Relaxed crystal structures

Ti2O3 (C2/c), relaxed in r2SCAN+U:
{"group": "C2/c", "cell": {"a": 9.033, "b": 5.204, "c": 5.506, "beta": 124.17}, "sites": [["Ti", "8f", 0.1005, 0.2472, 0.0477], ["O", "4e", 0, 0.0556, 0.25], ["O", "8f", 0.154, 0.408, 0.749]]}

CrTi3O6 (P1), relaxed in r2SCAN+U:
{"group": "P1", "cell": {"a": 5.084, "b": 5.107, "c": 5.505, "alpha": 90.51, "beta": 117.34, "gamma": 119.51}, "sites": [["Cr", "1a", 0, 0, 0], ["Ti", "1a", 0.0148, 0.5087, 0.5093], ["Ti", "1a", 0.6012, 0.8155, 0.4012], ["Ti", "1a", 0.6068, 0.3134, 0.9073], ["O", "1a", 0.1065, 0.3941, 0.2084], ["O", "1a", 0.1251, 0.2146, 0.7233], ["O", "1a", 0.4918, 0.0919, 0.2082], ["O", "1a", 0.5192, 0.9076, 0.7201], ["O", "1a", 0.818, 0.609, 0.704], ["O", "1a", 0.8215, 0.721, 0.2086]]}

CrTi2O5 (Pmma), relaxed in r2SCAN+U:
{"group": "Pmma", "cell": {"a": 6.368, "b": 3.009, "c": 9.08}, "sites": [["Cr", "2d", 0, 0.5, 0.5], ["Ti", "2e", 0.25, 0, 0.1835], ["Ti", "2f", 0.25, 0.5, 0.8254], ["O", "4i", 0.5516, 0, 0.1727], ["O", "2f", 0.25, 0.5, 0.0527], ["O", "2f", 0.25, 0.5, 0.3424], ["O", "2f", 0.25, 0.5, 0.6234]]}

CrTiO3 (Cmmm), relaxed in r2SCAN+U:
{"group": "Cmmm", "cell": {"a": 7.386, "b": 10.006, "c": 2.959}, "sites": [["Cr", "2a", 0, 0, 0], ["Cr", "2b", 0.5, 0, 0], ["Ti", "4f", 0.25, 0.25, 0.5], ["O", "4j", 0, 0.3492, 0.5], ["O", "8p", 0.1821, 0.1368, 0]]}

Cr3TiO4 (Cmmm), relaxed in r2SCAN+U:
{"group": "Cmmm", "cell": {"a": 5.988, "b": 6.114, "c": 5.305}, "sites": [["Ti", "2a", 0, 0, 0], ["Cr", "2b", 0.5, 0, 0], ["Cr", "4f", 0.25, 0.25, 0.5], ["O", "8n", 0, 0.2541, 0.2495]]}

Cr3TiO6 (P1), relaxed in r2SCAN+U:
{"group": "P1", "cell": {"a": 5.017, "b": 5.018, "c": 5.392, "alpha": 62.36, "beta": 63.09, "gamma": 60.16}, "sites": [["Cr", "1a", 0, 0, 0], ["Cr", "1a", 0.1967, 0.1905, 0.4115], ["Cr", "1a", 0.5056, 0.4953, 0.49], ["Ti", "1a", 0.7024, 0.6914, 0.8955], ["O", "1a", 0.1164, 0.3885, 0.701], ["O", "1a", 0.2894, 0.8998, 0.2091], ["O", "1a", 0.4015, 0.7851, 0.7058], ["O", "1a", 0.6039, 0.2765, 0.2104], ["O", "1a", 0.8005, 0.1009, 0.7001], ["O", "1a", 0.9042, 0.5961, 0.2029]]}
